Relaxed structures: I-4 Cu2ZnSnS4(100) on Cmcm Ta3N5(110)

1 cell of Cu2ZnSnS4(100) on 1 of Ta3N5(110), with [010] along [1-10]; the film is strained by +1.5% and −4.6% in the plane and +2.2% along its normal. The learned potential PET-MAD placed the film on the substrate, for up to three pairs of terminations. DFT then relaxed up to 6 Å on each side of the interface, with the rest of the substrate held and the rest of the film rigid, and the same atoms of each slab alone.

The strained slab of I-4 Cu2ZnSnS4(100) alone (18 Cu, 36 S, 9 Sn and 9 Zn atoms), relaxed in r2SCAN+rVV10:
72
Lattice="5.4743 0 0 0 10.272 0 0 0 38.4" pbc="T T F"
S 4.548 8.896 6.799
S 2.99 7.425 6.878
Sn 4.31 5.425 8.023
Zn 0.986 8.184 8.173
Cu 4.148 0.004 8.428
Cu 0.667 3.53 8.825
S 4.934 1.832 9.43
S 2.421 4.567 9.518
S 2.332 9.547 9.512
S 5.193 7.019 9.712
Cu 3.691 8.282 10.849
Zn 3.628 3.188 10.897
Sn 0.949 0.597 10.969
Cu 1.027 5.676 10.963
S 2.322 7.066 12.239
S 5.146 4.353 12.252
S 4.973 9.514 12.349
S 2.385 1.929 12.387
Cu 3.717 0.588 13.683
Cu 0.977 3.152 13.682
Sn 3.716 5.719 13.685
Zn 0.981 8.292 13.681
S 5.042 1.922 14.987
S 2.424 9.524 15.018
S 2.269 4.384 15.103
S 5.129 7.058 15.134
Sn 0.979 0.583 16.443
Zn 3.718 3.156 16.44
Cu 0.98 5.724 16.442
Cu 3.715 8.288 16.441
S 2.305 7.058 17.745
S 5.161 4.388 17.776
S 2.392 1.922 17.892
S 5.006 9.52 17.862
Cu 3.717 0.588 19.2
Cu 0.977 3.152 19.199
Sn 3.716 5.719 19.202
Zn 0.981 8.292 19.198
S 5.042 1.922 20.504
S 2.424 9.524 20.535
S 2.269 4.384 20.62
S 5.129 7.058 20.65
Sn 0.979 0.583 21.96
Zn 3.718 3.156 21.957
Cu 0.98 5.724 21.959
Cu 3.715 8.288 21.958
S 5.161 4.388 23.293
S 2.305 7.058 23.262
S 2.392 1.922 23.409
S 5.006 9.52 23.379
Cu 3.717 0.588 24.717
Cu 0.977 3.152 24.716
Sn 3.716 5.719 24.718
Zn 0.981 8.292 24.715
S 5.041 1.935 26.014
S 2.454 9.523 26.044
S 2.281 4.351 26.142
S 5.104 7.077 26.149
Sn 1.004 0.598 27.433
Cu 0.921 5.694 27.413
Zn 3.787 3.184 27.514
Cu 3.736 8.313 27.545
S 2.257 7.012 28.672
S 5.025 4.562 28.876
S 5.107 9.55 28.897
S 2.478 1.834 28.974
Cu 1.317 3.565 29.637
Cu 3.267 10.263 29.964
Zn 0.991 8.181 30.212
Sn 3.143 5.428 30.361
S 4.4 7.415 31.5
S 2.863 8.887 31.615

The interface (18 Cu, 70 N, 36 S, 9 Sn, 42 Ta and 9 Zn atoms), relaxed in r2SCAN+rVV10:
184
Lattice="5.4743 0 0 0 10.272 0 0 0 64" pbc="T T F"
N 0.017 5.902 6.79
N 0.022 9.509 6.792
N 0.725 2.568 7.093
Ta 0.86 7.705 7.326
Ta 1.366 0.642 7.511
Ta 1.364 4.5 7.51
N 2.422 6.398 7.633
N 2.427 9.009 7.628
N 3.302 1.212 7.993
N 3.303 3.927 7.988
Ta 4.069 5.758 8.269
Ta 4.071 9.65 8.27
Ta 4.644 2.568 8.545
N 5.16 7.705 8.817
N 0.367 0.751 9.079
N 0.366 4.384 9.078
N 3.914 5.898 10.384
N 3.913 9.512 10.383
N 4.569 2.568 10.639
Ta 4.955 7.702 10.843
Ta 0.092 0.607 11.071
Ta 0.092 4.526 11.071
N 0.919 6.36 11.424
N 0.922 9.046 11.424
N 1.83 1.224 11.691
N 1.83 3.912 11.691
Ta 2.659 5.753 12.005
Ta 2.659 9.655 12.005
Ta 3.265 2.568 12.234
N 3.649 7.704 12.379
N 4.333 0.757 12.638
N 4.333 4.379 12.638
N 2.53 5.893 14.027
N 2.53 9.515 14.027
N 3.214 2.568 14.286
Ta 3.597 7.704 14.431
Ta 4.203 0.617 14.66
Ta 4.203 4.519 14.66
N 5.033 6.36 14.974
N 5.033 9.048 14.974
N 0.459 1.224 15.315
N 0.459 3.912 15.315
Ta 1.289 5.753 15.628
Ta 1.289 9.655 15.628
Ta 1.895 2.568 15.857
N 2.278 7.704 16.003
N 2.962 0.757 16.261
N 2.962 4.379 16.261
N 1.159 5.893 17.65
N 1.159 9.515 17.65
N 1.843 2.568 17.909
Ta 2.226 7.704 18.054
Ta 2.832 0.617 18.283
Ta 2.832 4.519 18.283
N 3.662 6.36 18.597
N 3.662 9.048 18.597
N 4.563 1.224 18.938
N 4.563 3.912 18.938
Ta 5.392 5.753 19.252
Ta 5.392 9.655 19.252
Ta 0.524 2.568 19.481
N 0.907 7.704 19.626
N 1.591 0.757 19.885
N 1.591 4.379 19.885
N 5.263 5.893 21.274
N 5.263 9.515 21.274
N 0.472 2.568 21.532
Ta 0.856 7.704 21.677
Ta 1.462 0.617 21.907
Ta 1.462 4.519 21.907
N 2.291 6.36 22.221
N 2.291 9.048 22.221
N 3.192 1.224 22.561
N 3.192 3.912 22.561
Ta 4.021 5.753 22.875
Ta 4.021 9.655 22.875
Ta 4.627 2.568 23.104
N 5.011 7.704 23.25
N 0.221 0.757 23.508
N 0.221 4.379 23.508
N 3.892 5.893 24.897
N 3.892 9.515 24.897
N 4.576 2.568 25.156
Ta 4.959 7.704 25.301
Ta 0.091 0.617 25.53
Ta 0.091 4.519 25.53
N 0.915 6.361 25.845
N 0.916 9.052 25.837
N 1.818 1.228 26.149
N 1.838 3.919 26.121
Ta 2.651 5.752 26.482
Ta 2.656 9.662 26.485
Ta 3.256 2.565 26.665
N 3.623 7.699 26.882
N 4.299 0.765 27.133
N 4.346 4.374 27.161
N 2.456 5.844 28.494
N 2.472 9.535 28.495
N 3.088 2.615 28.69
Ta 3.489 7.719 28.955
Ta 4.139 0.576 29.201
Ta 4.192 4.53 29.21
N 4.925 6.362 29.54
N 4.929 9.045 29.594
N 0.406 1.23 29.662
N 0.371 3.922 29.871
Ta 1.276 5.851 30.039
Ta 1.904 2.482 30.142
Ta 1.289 9.646 30.099
N 2.039 7.696 30.353
N 2.832 0.837 30.729
N 2.851 4.223 30.864
S 2.104 4.997 32.227
S 0.902 9.796 32.536
Sn 5.138 7.857 33.506
Cu 0.911 3.795 33.641
Cu 3.22 6.078 33.808
Zn 2.595 0.143 33.868
S 1.593 2.008 34.831
S 4.59 4.587 34.823
S 1.646 7.171 34.981
S 4.305 9.675 35.073
Cu 0.279 0.737 36.214
Sn 3.111 3.263 36.28
Zn 0.384 5.851 36.36
Cu 2.956 8.426 36.396
S 4.319 7.051 37.646
S 1.647 9.787 37.625
S 4.492 1.921 37.731
S 1.669 4.555 37.766
Zn 3.018 0.702 39.065
Cu 0.282 3.27 39.067
Cu 3.022 5.833 39.066
Sn 0.283 8.4 39.069
S 1.575 1.933 40.402
S 4.431 4.604 40.371
S 1.73 7.065 40.487
S 4.344 9.74 40.518
Cu 0.284 0.697 41.825
Sn 3.02 3.264 41.827
Zn 0.281 5.838 41.824
Cu 3.019 8.406 41.826
S 1.694 9.739 43.129
S 4.467 1.929 43.246
S 4.312 7.069 43.16
S 1.607 4.604 43.276
Zn 3.018 0.702 44.582
Cu 0.282 3.27 44.584
Cu 3.022 5.833 44.583
Sn 0.283 8.4 44.586
S 1.575 1.933 45.919
S 4.431 4.604 45.888
S 1.73 7.065 46.004
S 4.344 9.74 46.035
Cu 0.284 0.697 47.342
Sn 3.02 3.264 47.344
Zn 0.281 5.838 47.341
Cu 3.019 8.406 47.343
S 1.694 9.739 48.646
S 4.312 7.069 48.677
S 4.467 1.929 48.763
S 1.607 4.604 48.793
Zn 3.018 0.702 50.099
Cu 0.282 3.27 50.101
Cu 3.022 5.833 50.1
Sn 0.283 8.4 50.102
S 1.539 1.91 51.412
S 4.476 4.637 51.389
S 1.746 7.088 51.526
S 4.334 9.731 51.553
Sn 2.995 3.293 52.767
Cu 0.267 0.708 52.884
Zn 0.282 5.892 52.898
Cu 3.003 8.438 52.93
S 4.393 7.167 54.239
S 1.583 9.687 54.222
S 4.286 1.856 54.251
S 1.793 4.746 54.319
Cu 0.301 3.295 54.621
Zn 3.25 0.152 55.49
Cu 2.807 6.413 55.553
Sn 0.322 8.335 55.94
S 4.496 9.882 57.189
S 1.587 6.896 57.253

The strained slab of I-4 Cu2ZnSnS4(100) alone (18 Cu, 36 S, 9 Sn and 9 Zn atoms), relaxed in r2SCAN+rVV10:
72
Lattice="5.4743 0 0 0 10.272 0 0 0 38.4" pbc="T T F"
S 4.444 6.884 6.538
S 1.543 9.886 6.612
Sn 0.233 8.335 7.843
Zn 2.786 0.154 8.315
Cu 3.225 6.427 8.254
Cu 0.253 3.28 9.143
S 1.771 1.879 9.541
S 4.243 4.746 9.451
S 1.635 7.176 9.549
S 4.47 9.702 9.563
Cu 3.043 8.445 10.84
Cu 0.315 0.733 10.901
Zn 0.268 5.901 10.881
Sn 3.056 3.315 11.035
S 1.707 9.734 12.223
S 4.288 7.099 12.254
S 4.505 1.911 12.371
S 1.554 4.647 12.391
Zn 3.015 0.709 13.682
Cu 0.279 3.277 13.684
Cu 3.019 5.841 13.683
Sn 0.28 8.408 13.685
S 1.572 1.941 15.019
S 4.428 4.611 14.988
S 1.727 7.073 15.104
S 4.341 9.747 15.134
Cu 0.281 0.705 16.442
Sn 3.017 3.272 16.444
Zn 0.278 5.845 16.441
Cu 3.016 8.413 16.442
S 1.691 9.747 17.746
S 4.309 7.077 17.777
S 4.464 1.937 17.863
S 1.604 4.611 17.893
Zn 3.015 0.709 19.199
Cu 0.279 3.277 19.201
Cu 3.019 5.841 19.2
Sn 0.28 8.408 19.202
S 1.572 1.941 20.536
S 4.428 4.611 20.505
S 1.727 7.073 20.621
S 4.341 9.747 20.651
Cu 0.281 0.705 21.959
Sn 3.017 3.272 21.961
Zn 0.278 5.845 21.957
Cu 3.016 8.413 21.959
S 4.309 7.077 23.294
S 1.691 9.747 23.263
S 4.464 1.937 23.379
S 1.604 4.611 23.41
Zn 3.015 0.709 24.716
Cu 0.279 3.277 24.718
Cu 3.019 5.841 24.717
Sn 0.28 8.408 24.719
S 1.536 1.917 26.028
S 4.473 4.645 26.006
S 1.743 7.095 26.143
S 4.331 9.739 26.17
Sn 2.992 3.301 27.383
Cu 0.264 0.716 27.501
Zn 0.279 5.9 27.515
Cu 3 8.445 27.547
S 1.58 9.694 28.839
S 4.283 1.864 28.868
S 1.79 4.753 28.936
S 4.39 7.175 28.856
Cu 0.298 3.302 29.238
Zn 3.247 0.159 30.107
Cu 2.804 6.42 30.17
Sn 0.319 8.343 30.556
S 4.493 9.89 31.806
S 1.584 6.904 31.87
